Relaxed crystal structures

Cu3CdO4 (Pm-3n), relaxed in r2SCAN+U:
{"group": "Pm-3n", "cell": {"a": 5.551}, "sites": [["Cd", "2a", 0, 0, 0], ["Cu", "6c", 0.25, 0, 0.5], ["O", "8e", 0.25, 0.25, 0.25]]}
